Relaxed crystal structures

As4S4 (P21/c), relaxed in r2SCAN+rVV10:
{"group": "P2_1/c", "cell": {"a": 9.983, "b": 9.582, "c": 8.433, "beta": 97.61}, "sites": [["As", "4e", 0.0809, 0.0441, 0.3265], ["As", "4e", 0.1484, 0.6595, 0.6669], ["As", "4e", 0.3172, 0.1377, 0.0384], ["As", "4e", 0.3721, 0.6406, 0.8455], ["S", "4e", 0.1622, 0.2209, 0.19], ["S", "4e", 0.1964, 0.5554, 0.4487], ["S", "4e", 0.2558, 0.5203, 0.0152], ["S", "4e", 0.4712, 0.0276, 0.2164]]}

As8S9 (P2/c), relaxed in r2SCAN+rVV10:
{"group": "P2/c", "cell": {"a": 9.813, "b": 9.744, "c": 9.179, "beta": 102.81}, "sites": [["As", "4g", 0.0213, 0.2275, 0.4447], ["As", "4g", 0.1704, 0.4187, 0.3565], ["As", "4g", 0.3717, 0.0274, 0.6817], ["As", "4g", 0.4432, 0.3198, 0.9385], ["S", "2e", 0, 0.0832, 0.25], ["S", "2e", 0, 0.5647, 0.25], ["S", "2f", 0.5, 0.5599, 0.25], ["S", "4g", 0.1882, 0.3248, 0.1384], ["S", "4g", 0.2789, 0.169, 0.8268], ["S", "4g", 0.3855, 0.1635, 0.4863]]}

SbAsS3 (Pnma), relaxed in r2SCAN+rVV10:
{"group": "Pnma", "cell": {"a": 11.614, "b": 3.685, "c": 10.898}, "sites": [["As", "4c", 0.0555, 0.25, 0.1738], ["Sb", "4c", 0.355, 0.25, 0.9723], ["S", "4c", 0.0457, 0.25, 0.6289], ["S", "4c", 0.2091, 0.25, 0.3039], ["S", "4c", 0.3746, 0.25, 0.5567]]}
